Relaxed structures from a DFT study of C on O's site in a stack of amorphous SiO2 between TiN(001) electrodes with 1.7 more O per nm²

They can include metastable forms and reference structures, such as a clean host or a free molecule. Learned potentials proposed many of the starting structures, and made any amorphous part.

A periodic cell (CN65O91Si44Ti65), relaxed in r2SCAN:
266
Lattice="10.79 0 0 0 10.79 0 -0.142 -1.2255 29.3194" pbc="T T T"
N 4.888 5.189 0.045
N 2.378 6.915 0.035
N 3.993 9.359 0.048
N 1.529 0.236 0.11
Ti 3.613 0.593 0.1
N 5.724 1.057 0.12
Ti 7.809 1.413 0.142
N 9.915 1.891 0.098
N 3.217 2.724 0.053
Ti 9.569 3.985 0.1
N 0.76 4.379 0.067
Ti 4.42 7.344 0.056
N 6.567 7.733 0.117
N 10.671 8.55 0.132
N 8.229 10.206 0.069
Ti 1.175 2.314 0.204
Ti 2.802 4.788 0.166
N 9.016 6.064 0.156
Ti 8.626 8.151 0.219
Ti 10.277 10.64 0.222
N 3.645 0.651 2.146
N 7.786 1.502 2.149
N 5.321 3.149 2.128
N 2.816 4.813 2.149
Ti 4.922 5.213 2.139
N 6.962 5.631 2.129
N 4.459 7.288 2.141
Ti 1.582 0.186 2.208
Ti 5.712 1.071 2.169
Ti 9.859 1.934 2.205
N 1.165 2.316 2.178
Ti 3.289 2.727 2.166
N 9.44 3.975 2.158
Ti 0.707 4.429 2.199
Ti 9.026 6.016 2.204
N 0.32 6.467 2.157
Ti 2.396 6.936 2.172
Ti 6.508 7.688 2.191
N 8.619 8.13 2.193
Ti 10.747 8.513 2.221
N 1.978 8.956 2.16
Ti 4.027 9.366 2.156
N 6.12 9.786 2.151
Ti 8.18 10.223 2.217
N 10.275 10.618 2.197
Ti 7.36 3.57 2.286
Ti 3.647 0.667 4.218
Ti 10.267 -0.178 4.308
N 1.57 0.238 4.298
N 5.713 1.073 4.299
Ti 7.788 1.471 4.251
N 9.859 1.906 4.331
Ti 1.157 2.317 4.324
N 3.223 2.731 4.278
Ti 5.277 3.149 4.344
N 7.378 3.565 4.301
Ti 9.466 3.978 4.274
N 0.737 4.4 4.302
Ti 2.816 4.806 4.264
N 4.883 5.225 4.271
Ti 6.938 5.651 4.269
N 9.032 6.051 4.306
Ti 0.328 6.474 4.3
N 2.388 6.894 4.285
Ti 4.465 7.301 4.278
N 6.533 7.722 4.298
Ti 8.61 8.132 4.314
N 10.702 8.533 4.295
N 4.051 9.382 4.289
Ti 6.133 9.79 4.318
N 8.195 10.203 4.312
Ti 1.976 8.965 4.365
N 10.278 -0.184 6.402
Ti 1.611 0.24 6.403
N 3.647 0.68 6.418
Ti 5.697 1.079 6.418
Ti 9.843 1.917 6.449
N 1.136 2.321 6.412
Ti 3.207 2.701 6.378
N 5.302 3.163 6.423
Ti 7.419 3.562 6.422
Ti 0.673 4.412 6.412
N 2.808 4.811 6.423
Ti 4.918 5.246 6.398
N 6.953 5.637 6.447
Ti 9 6.002 6.398
N 0.317 6.461 6.443
Ti 2.414 6.902 6.396
N 4.464 7.315 6.436
Ti 6.52 7.702 6.401
N 8.611 8.121 6.419
Ti 10.702 8.505 6.387
N 1.99 8.96 6.438
Ti 4.064 9.435 6.424
N 6.125 9.796 6.44
Ti 8.162 10.255 6.406
N 7.777 1.496 6.477
N 9.441 3.966 6.47
Ti 10.278 -0.346 8.396
Ti 1.157 2.351 8.421
N 3.218 2.773 8.423
Ti 5.278 3.175 8.394
N 0.709 4.366 8.446
Ti 2.825 4.793 8.442
Ti 8.597 8.094 8.405
N 8.225 10.191 8.449
N 1.58 0.246 8.48
N 7.364 3.575 8.532
N 4.857 5.243 8.535
N 9.01 6.079 8.522
N 2.441 6.897 8.485
Ti 4.465 7.315 8.478
N 6.529 7.713 8.46
N 10.691 8.499 8.521
Ti 2.017 8.986 8.461
N 4.038 9.464 8.494
N 5.7 1.117 8.585
Ti 0.361 6.497 8.632
Ti 6.129 9.829 8.601
N 9.908 1.795 8.661
Ti 7.721 1.485 8.799
Ti 9.388 4.165 8.84
Ti 6.876 5.682 8.772
Ti 3.547 0.797 8.906
Si 9.929 1.408 10.45
O 0.681 6.216 10.424
O 6.433 9.647 10.45
O 10.423 -0.241 10.575
O 3.054 1.399 10.619
O 8.306 1.443 10.594
O 6.779 5.841 10.609
O 9.345 4.311 10.685
O 4.258 8.197 10.838
O 1.812 8.916 10.84
O 2.51 4.082 10.894
C 0.318 2.385 11.278
Si 2.112 2.49 11.434
Si 1.62 5.388 11.433
Si 5.551 8.975 11.561
Si 0.635 9.778 11.635
Si 2.911 8.021 11.731
O 8.532 7.502 11.753
Si 10.232 3.808 11.98
O 2.686 6.461 11.965
Si 7.17 6.601 11.959
O 6.12 7.737 12.425
O 0.636 4.8 12.54
O 10.699 8.668 12.521
O 1.355 0.002 12.615
O 5.032 10.117 12.586
O 2.494 2.306 13.031
Si 9.397 7.915 13.067
O 7.358 5.614 13.226
O 3.052 8.626 13.217
O 9.28 3.865 13.336
Si 1.989 0.951 13.764
O 9.746 6.519 13.809
Si 4.102 9.704 13.845
Si 8.732 5.238 14.009
O 8.644 8.915 14.114
O 3.273 0.176 14.402
O 0.851 1.141 14.893
O 5.018 9.001 14.957
O 8.476 5.211 15.617
Si 8.742 9.144 15.729
O 10.008 -0.652 16.052
Si 0.408 0.455 16.297
O 7.246 9.608 16.278
O 9.149 7.722 16.373
Si 5.665 9.131 16.426
Si 9.169 6.156 16.748
O 1.84 0.02 16.967
O 10.649 5.557 17.019
O 4.568 -0.712 17.217
O 10.507 1.554 17.244
O 5.67 7.674 17.161
Si 3.055 -0.591 17.86
O 2.438 8.716 18.135
O 8.453 6.106 18.198
Si 0.582 5.171 18.421
O 1.958 6.031 18.357
O 0.609 3.561 18.609
Si 10.57 2.165 18.729
Si 5.605 7.3 18.74
O 6.102 5.767 18.978
Si 2.56 7.382 19.023
O 3.323 0.31 19.2
O 9.031 2.268 19.275
O 4.119 7.212 19.335
O 6.318 8.587 19.471
O 6.92 0.514 19.729
O 0.599 1.16 19.697
O 10.508 5.676 19.712
Si 8.978 6.187 19.73
O 6.665 3.156 19.964
Si 7.703 1.898 20.15
Si 6.511 4.767 20.197
O 8.971 7.686 20.29
Si 6.396 9.905 20.438
O 1.84 7.654 20.456
O 7.996 5.267 20.639
Si 3.507 0.23 20.819
O 10.191 9.897 20.83
O 2.525 5.129 20.944
Si 0.535 0.249 21.033
O 4.892 -0.632 21.057
O 2.039 -0.319 21.334
O 5.359 5.018 21.302
Si 9.059 8.87 21.373
O 7.577 9.533 21.51
Si 2.041 6.567 21.63
O 3.704 1.607 21.684
O 8.181 1.663 21.697
Si 3.88 5.148 21.902
O -0.001 1.183 22.242
O 0.746 6.549 22.544
O 3.459 6.634 22.497
Si 9.342 1.604 22.832
O 9.552 8.319 22.815
O 3.685 3.973 22.959
Si 3.693 2.375 23.12
O 9.152 5.777 23.166
O 9.519 3.111 23.393
Si 10.231 6.964 23.387
O 7.104 4.049 23.706
O 2.317 2.075 23.947
O 5.139 2.128 23.872
Si 8.685 4.411 23.881
O 8.996 0.536 24.031
Si 6.122 3.146 24.659
O -0.048 7.209 24.907
O 3.862 0.132 25.114
O 1.762 9.218 25.052
Si 1.423 2.176 25.296
O 9.056 4.695 25.423
Si 9.678 0.211 25.489
O 0.289 1.036 25.462
O 0.67 3.578 25.54
O 5.148 4.166 25.471
O 4.123 8.244 25.532
O 6.285 6.613 25.581
O 7.127 2.418 25.697
Si 3.202 9.538 25.685
Si 0.541 8.42 25.814
O 10.089 9.485 25.905
Si 10.208 4.16 26.405
Si 5.796 5.28 26.426
Si 5.281 7.588 26.426
O 2.476 1.963 26.527
Si 3.727 0.928 26.569
O 8.61 0.621 26.66
Si 7.957 2.093 27.043
O 3.225 -0.554 27.243
O 9.39 2.961 27.233
O 4.637 6.212 27.233
O 1.217 7.963 27.209
O 4.975 1.596 27.26
O 6.88 4.648 27.387
O -0.03 5.24 27.42
O 5.977 8.623 27.389
N 7.362 2.151 28.678
Ti 1.699 7.749 29.04
Ti 5.087 1.877 29.167
Ti 6.828 4.521 29.282
Ti 0.175 5.27 29.28
Ti 6.044 8.561 29.284

A periodic cell (CN65O91Si44Ti65), relaxed in r2SCAN:
266
Lattice="10.79 0 0 0 10.79 0 -0.142 -1.2255 29.3194" pbc="T T T"
N 3.229 2.695 0.047
N 4.895 5.166 0.029
N 2.388 6.885 0.031
Ti 4.423 7.309 0.046
N 3.997 9.333 0.039
N 1.543 0.206 0.105
Ti 3.624 0.563 0.086
N 5.738 1.03 0.11
Ti 7.824 1.386 0.123
N 9.919 1.86 0.098
Ti 9.568 3.961 0.086
N 0.768 4.352 0.054
N 9.026 6.032 0.147
N 6.578 7.703 0.107
N 10.68 8.52 0.134
N 8.241 10.177 0.052
Ti 1.185 2.282 0.196
Ti 2.811 4.762 0.153
Ti 8.639 8.124 0.208
Ti 10.28 10.604 0.217
N 3.656 0.618 2.134
N 5.332 3.119 2.112
N 9.449 3.945 2.145
N 2.826 4.782 2.135
Ti 4.932 5.184 2.124
N 6.971 5.598 2.118
N 4.469 7.258 2.134
Ti 4.038 9.334 2.147
N 6.131 9.754 2.14
Ti 1.593 0.154 2.199
Ti 5.722 1.043 2.158
N 7.796 1.468 2.153
Ti 9.863 1.897 2.209
N 1.176 2.284 2.151
Ti 3.3 2.694 2.163
Ti 0.713 4.392 2.184
Ti 9.033 5.991 2.194
N 0.33 6.436 2.15
Ti 2.408 6.905 2.169
Ti 6.518 7.656 2.181
N 8.63 8.096 2.188
Ti 10.754 8.482 2.22
N 1.987 8.923 2.153
Ti 8.194 10.189 2.194
N 10.286 10.584 2.194
Ti 7.376 3.536 2.269
Ti 3.659 0.628 4.216
N 1.581 0.204 4.303
N 5.717 1.034 4.272
Ti 7.794 1.429 4.298
N 9.878 1.869 4.317
Ti 1.171 2.283 4.255
N 3.233 2.698 4.263
Ti 5.286 3.121 4.319
N 7.39 3.539 4.282
Ti 9.48 3.954 4.257
N 0.747 4.366 4.295
Ti 2.821 4.781 4.259
N 4.894 5.193 4.26
Ti 6.95 5.619 4.254
N 9.043 6.016 4.302
Ti 0.336 6.439 4.288
N 2.397 6.86 4.28
Ti 4.47 7.263 4.277
N 6.545 7.686 4.289
Ti 8.626 8.099 4.317
N 10.713 8.494 4.299
N 4.06 9.345 4.281
Ti 6.144 9.747 4.29
N 8.208 10.16 4.298
Ti 10.283 10.567 4.303
Ti 1.987 8.921 4.356
Ti 3.196 2.671 6.35
N 10.284 -0.214 6.433
Ti 1.616 0.219 6.43
N 3.652 0.642 6.411
Ti 5.689 1.035 6.377
N 7.794 1.458 6.431
Ti 9.887 1.885 6.367
N 1.148 2.279 6.369
N 5.312 3.128 6.402
Ti 7.428 3.568 6.395
Ti 0.687 4.36 6.418
N 2.819 4.776 6.411
Ti 4.927 5.209 6.389
N 6.967 5.604 6.438
Ti 9.024 5.97 6.407
N 0.327 6.425 6.448
Ti 2.412 6.857 6.39
N 4.469 7.276 6.426
Ti 6.533 7.651 6.39
N 8.626 8.075 6.412
Ti 10.712 8.483 6.4
N 1.996 8.927 6.446
Ti 4.07 9.386 6.415
N 6.136 9.75 6.415
Ti 8.187 10.16 6.396
N 9.457 3.922 6.46
Ti 7.745 1.419 8.415
N 3.229 2.733 8.399
Ti 5.301 3.148 8.371
N 0.728 4.351 8.406
Ti 2.85 4.778 8.434
N 6.539 7.672 8.45
Ti 8.613 8.058 8.406
N 1.603 0.152 8.453
N 5.73 1.066 8.506
N 7.375 3.548 8.519
N 4.881 5.204 8.527
N 9.025 6.022 8.536
N 2.44 6.851 8.498
Ti 4.461 7.268 8.463
N 10.697 8.47 8.544
Ti 2.015 8.955 8.472
N 4.061 9.407 8.5
N 8.212 10.149 8.476
Ti 10.246 10.427 8.456
Ti 1.224 2.311 8.588
Ti 6.141 9.761 8.579
Ti 0.378 6.428 8.674
Ti 6.897 5.639 8.774
Ti 3.733 0.767 8.876
Ti 9.374 4.08 8.86
N 9.764 1.75 8.951
O 6.298 9.613 10.436
C 1.194 2.134 10.473
O 0.664 6.032 10.459
O 3.836 1.502 10.628
Si 10.408 1.468 10.593
O 6.828 5.849 10.625
O 10.418 -0.243 10.68
O 9.318 4.191 10.72
O 4.134 8.028 10.926
O 1.753 8.828 10.937
O 2.797 4.182 10.963
Si 2.686 2.49 11.284
Si 1.564 5.185 11.494
Si 5.416 8.924 11.541
Si 0.642 9.762 11.716
O 8.542 7.551 11.789
O 9.666 2.007 11.946
Si 2.795 7.887 11.862
Si 7.167 6.655 11.961
Si 9.877 3.633 12.141
O 2.376 6.389 12.228
O 0.576 4.277 12.403
O 6.096 7.764 12.415
O 4.907 10.079 12.549
O 1.393 0.059 12.593
O 10.694 8.733 12.68
O 2.674 2.28 12.93
Si 9.372 7.96 13.127
O 7.303 5.729 13.281
O 3.008 8.562 13.318
O 9.121 3.964 13.542
Si 2.068 1.003 13.72
O 9.743 6.553 13.85
Si 4.07 9.672 13.867
Si 8.631 5.379 14.131
O 8.569 8.93 14.157
O 3.275 0.166 14.423
O 0.93 1.272 14.843
O 5.058 9.032 14.957
O 8.343 5.434 15.724
Si 8.749 9.254 15.748
O 10.012 -0.51 15.959
Si 0.439 0.568 16.232
O 7.255 9.701 16.314
O 9.232 7.876 16.443
Si 5.681 9.186 16.434
Si 9.132 6.318 16.839
O 1.84 0.08 16.931
O 10.558 5.593 17.079
O 4.559 -0.676 17.209
O 10.541 1.661 17.191
O 5.712 7.729 17.17
Si 3.04 -0.542 17.838
O 2.412 8.769 18.117
O 8.419 6.325 18.286
O 1.903 6.088 18.36
Si 0.536 5.215 18.462
Si 10.556 2.201 18.705
O 0.588 3.607 18.651
Si 5.61 7.324 18.739
O 6.077 5.776 18.963
Si 2.542 7.434 19.005
O 3.306 0.357 19.18
O 9.008 2.28 19.23
O 4.104 7.245 19.285
O 6.319 8.589 19.518
O 6.915 0.527 19.738
O 0.558 1.152 19.652
O 10.468 5.712 19.759
Si 8.952 6.259 19.814
O 6.656 3.176 19.957
Si 7.697 1.919 20.137
Si 6.48 4.785 20.192
O 1.847 7.715 20.448
O 8.975 7.72 20.445
Si 6.382 9.927 20.461
O 7.952 5.3 20.658
Si 3.491 0.272 20.799
O 10.159 -0.836 20.916
O 2.48 5.177 20.947
O 4.866 -0.601 21.046
Si 0.522 0.298 21.027
O 2.024 -0.274 21.316
O 5.313 5.029 21.282
Si 9.03 8.937 21.483
Si 2.021 6.628 21.626
O 7.538 9.584 21.569
O 3.693 1.652 21.658
O 8.198 1.702 21.679
Si 3.841 5.177 21.898
O 0.025 1.286 22.21
O 0.717 6.652 22.527
O 3.44 6.67 22.493
Si 9.36 1.655 22.815
O 9.517 8.394 22.931
O 3.651 4.003 22.957
Si 3.688 2.403 23.102
O 9.146 5.822 23.174
O 9.513 3.157 23.388
Si 10.216 7.013 23.417
O 7.099 4.085 23.71
O 5.144 2.154 23.834
O 2.328 2.077 23.943
Si 8.679 4.451 23.885
O 9.036 0.562 23.999
Si 6.123 3.156 24.644
O -0.033 7.196 24.933
O 3.876 0.13 25.107
O 1.778 9.209 25.051
Si 1.438 2.179 25.293
O 9.064 4.717 25.426
Si 9.697 0.216 25.465
O 0.312 1.034 25.46
O 0.675 3.576 25.529
O 5.14 4.155 25.469
O 4.14 8.239 25.524
O 6.291 6.595 25.577
O 7.13 2.414 25.672
Si 3.22 9.533 25.677
Si 0.555 8.422 25.821
O 10.104 9.49 25.887
Si 10.214 4.158 26.398
Si 5.798 5.265 26.424
Si 5.292 7.576 26.422
O 2.494 1.966 26.522
O 8.617 0.619 26.627
Si 3.74 0.923 26.564
Si 7.959 2.086 27.021
O 3.236 -0.561 27.234
O 9.393 2.954 27.215
O 4.642 6.2 27.228
O 1.222 7.964 27.218
O 4.99 1.582 27.255
O 6.883 4.624 27.377
O -0.015 5.227 27.419
O 5.99 8.606 27.386
N 7.374 2.127 28.661
Ti 1.714 7.727 29.043
Ti 5.102 1.849 29.167
Ti 6.834 4.496 29.275
Ti 0.188 5.239 29.277
Ti 6.057 8.536 29.286

A periodic cell (CN65O91Si44Ti65), relaxed in r2SCAN:
266
Lattice="10.79 0 0 0 10.79 0 -0.142 -1.2255 29.3194" pbc="T T T"
N 3.213 2.689 0.047
N 4.883 5.156 0.042
N 2.371 6.877 0.034
N 3.982 9.324 0.043
N 1.524 0.201 0.105
Ti 3.609 0.558 0.089
N 5.722 1.024 0.117
Ti 7.804 1.381 0.136
N 9.903 1.855 0.102
Ti 9.552 3.949 0.096
N 0.752 4.344 0.067
Ti 4.408 7.302 0.056
N 6.563 7.695 0.115
N 10.663 8.511 0.137
N 8.223 10.171 0.065
Ti 1.166 2.275 0.201
Ti 2.793 4.753 0.161
N 9.008 6.025 0.157
Ti 8.622 8.114 0.219
Ti 10.262 10.598 0.225
N 3.639 0.61 2.126
N 5.318 3.111 2.12
N 2.809 4.774 2.144
Ti 4.915 5.174 2.136
N 6.954 5.589 2.131
N 4.451 7.249 2.142
Ti 4.02 9.327 2.149
N 6.113 9.746 2.149
Ti 1.574 0.145 2.201
Ti 5.707 1.035 2.163
N 7.778 1.461 2.168
Ti 9.844 1.889 2.208
N 1.157 2.277 2.161
Ti 3.288 2.688 2.163
N 9.43 3.936 2.159
Ti 0.696 4.385 2.2
Ti 9.016 5.981 2.203
N 0.311 6.428 2.16
Ti 2.39 6.896 2.172
Ti 6.5 7.646 2.193
N 8.611 8.089 2.198
Ti 10.734 8.475 2.227
N 1.969 8.914 2.154
Ti 8.175 10.181 2.21
N 10.267 10.577 2.201
Ti 7.356 3.53 2.292
Ti 3.64 0.618 4.2
N 1.56 0.194 4.293
N 5.702 1.026 4.287
Ti 7.783 1.421 4.315
N 9.857 1.863 4.325
Ti 1.146 2.274 4.283
N 3.218 2.689 4.259
Ti 5.272 3.109 4.328
N 7.369 3.528 4.304
Ti 9.455 3.939 4.275
N 0.728 4.359 4.303
Ti 2.811 4.776 4.268
N 4.877 5.182 4.276
Ti 6.927 5.611 4.273
N 9.021 6.009 4.313
Ti 0.318 6.429 4.303
N 2.378 6.85 4.286
Ti 4.452 7.253 4.279
N 6.525 7.678 4.303
Ti 8.601 8.093 4.327
N 10.693 8.487 4.303
N 4.042 9.332 4.284
Ti 6.12 9.738 4.303
N 8.189 10.153 4.312
Ti 10.261 10.566 4.303
Ti 1.974 8.909 4.358
N 3.632 0.629 6.344
Ti 3.195 2.649 6.343
N 10.267 -0.225 6.429
Ti 1.621 0.19 6.405
Ti 5.648 1.035 6.413
Ti 9.869 1.881 6.399
N 1.135 2.277 6.378
N 5.296 3.109 6.443
Ti 7.402 3.549 6.421
Ti 0.671 4.385 6.392
N 2.802 4.77 6.417
Ti 4.908 5.166 6.413
Ti 8.997 5.957 6.422
Ti 2.401 6.847 6.397
N 4.452 7.26 6.439
Ti 6.51 7.636 6.407
N 8.598 8.071 6.426
Ti 10.685 8.466 6.401
N 1.98 8.909 6.437
Ti 4.05 9.402 6.423
N 6.111 9.747 6.433
Ti 8.158 10.16 6.409
N 7.776 1.449 6.458
N 9.438 3.917 6.477
N 6.942 5.59 6.459
N 0.305 6.423 6.458
N 3.197 2.725 8.341
N 1.557 0.123 8.401
Ti 1.177 2.386 8.442
Ti 8.569 8.059 8.418
Ti 10.252 10.415 8.449
N 5.737 1.048 8.509
Ti 7.772 1.413 8.451
Ti 5.27 3.068 8.468
N 0.708 4.332 8.461
Ti 2.834 4.798 8.46
N 8.994 6.02 8.549
N 2.418 6.846 8.514
Ti 4.455 7.251 8.478
N 6.51 7.658 8.456
N 10.669 8.469 8.538
Ti 2.034 8.925 8.453
N 4.022 9.389 8.515
N 8.203 10.16 8.486
N 7.355 3.521 8.551
N 4.854 5.189 8.554
Ti 6.068 9.812 8.58
Ti 0.334 6.443 8.653
Ti 6.869 5.625 8.791
Ti 9.354 4.07 8.861
N 9.894 1.771 8.988
Ti 3.363 0.937 9.212
C 1.642 1.723 10.358
O 6.336 9.594 10.427
O 0.571 6.165 10.479
Si 10.697 1.405 10.557
O 4.201 2.084 10.636
O 6.804 5.859 10.643
O 10.469 -0.272 10.688
O 9.311 4.166 10.732
O 2.678 4.314 10.85
O 4.187 8.009 10.953
O 1.836 8.888 10.953
Si 2.812 2.662 11.284
Si 1.504 5.325 11.469
Si 5.465 8.924 11.545
Si 0.687 9.758 11.745
O 8.566 7.528 11.783
O 10.048 2.036 11.911
Si 2.846 7.935 11.887
Si 7.182 6.653 11.973
Si 9.937 3.651 12.13
O 2.361 6.458 12.246
O 0.6 4.35 12.38
O 6.145 7.79 12.456
O 4.927 10.115 12.503
O 1.364 0.055 12.685
O -0.04 8.673 12.653
O 2.646 2.375 12.912
Si 9.414 7.931 13.11
O 7.324 5.706 13.28
O 3.06 8.612 13.341
O 9.145 3.924 13.522
Si 2.082 1.075 13.713
O 9.77 6.518 13.833
Si 4.114 9.75 13.851
Si 8.656 5.348 14.117
O 8.63 8.922 14.137
O 3.334 0.267 14.376
O 0.979 1.35 14.869
O 5.117 9.127 14.935
O 8.38 5.414 15.712
Si 8.807 9.255 15.727
O 10.071 -0.505 15.928
Si 0.483 0.589 16.226
O 7.315 9.708 16.302
O 9.282 7.87 16.416
Si 5.731 9.219 16.422
Si 9.17 6.312 16.818
O 1.888 0.093 16.91
O 10.593 5.584 17.063
O 5.743 7.751 17.139
O 4.603 -0.658 17.212
O 10.562 1.651 17.201
Si 3.077 -0.531 17.831
O 2.444 8.781 18.102
O 1.929 6.096 18.345
O 8.452 6.331 18.261
Si 0.566 5.217 18.451
O 0.619 3.609 18.646
Si 10.582 2.207 18.709
Si 5.638 7.339 18.709
O 6.106 5.79 18.934
Si 2.569 7.443 18.988
O 3.327 0.366 19.176
O 9.033 2.294 19.229
O 4.133 7.252 19.258
O 6.342 8.604 19.491
O 6.935 0.539 19.723
O 0.583 1.161 19.658
O 10.494 5.719 19.742
Si 8.977 6.267 19.792
O 6.677 3.189 19.938
Si 7.717 1.931 20.127
Si 6.502 4.799 20.167
Si 6.403 -0.853 20.444
O 1.875 7.722 20.432
O 8.998 7.729 20.42
O 7.973 5.312 20.635
Si 3.512 0.276 20.795
O 10.183 -0.835 20.914
O 2.497 5.182 20.933
O 4.889 -0.595 21.034
Si 0.543 0.301 21.03
O 2.046 -0.272 21.314
O 5.33 5.045 21.252
Si 9.049 8.937 21.469
Si 2.039 6.634 21.611
O 7.559 9.589 21.55
O 3.708 1.655 21.654
O 8.212 1.71 21.669
Si 3.862 5.184 21.879
O 0.039 1.286 22.212
O 0.732 6.658 22.51
O 3.458 6.674 22.478
Si 9.369 1.652 22.81
O 3.681 4.009 22.938
O 9.523 8.383 22.916
Si 3.7 2.41 23.097
O 9.164 5.809 23.166
O 9.519 3.15 23.394
Si 10.23 7.006 23.404
O 7.105 4.084 23.707
O 5.15 2.151 23.833
O 2.337 2.097 23.938
Si 8.685 4.447 23.885
O 9.037 0.552 23.985
Si 6.128 3.155 24.643
O -0.024 7.189 24.921
O 1.78 9.2 25.048
O 3.872 0.129 25.106
Si 1.439 2.182 25.285
O 0.316 1.03 25.436
O 9.061 4.715 25.428
Si 9.701 0.211 25.451
O 0.67 3.575 25.532
O 5.142 4.153 25.465
O 4.141 8.237 25.524
O 6.289 6.591 25.586
O 7.132 2.411 25.671
Si 3.219 9.529 25.676
Si 0.556 8.414 25.816
O 10.106 9.484 25.871
Si 10.208 4.153 26.403
Si 5.79 5.26 26.428
Si 5.285 7.57 26.429
O 2.488 1.964 26.518
O 8.625 0.615 26.613
Si 3.732 0.92 26.564
Si 7.961 2.074 27.019
O 3.229 -0.565 27.233
O 9.388 2.949 27.219
O 4.632 6.194 27.23
O 1.213 7.957 27.217
O 4.981 1.579 27.258
O 6.871 4.616 27.386
O -0.025 5.219 27.427
O 5.98 8.599 27.396
N 7.367 2.109 28.654
Ti 1.697 7.717 29.045
Ti 5.088 1.844 29.168
Ti 6.819 4.493 29.281
Ti 0.172 5.234 29.286
Ti 6.043 8.527 29.294
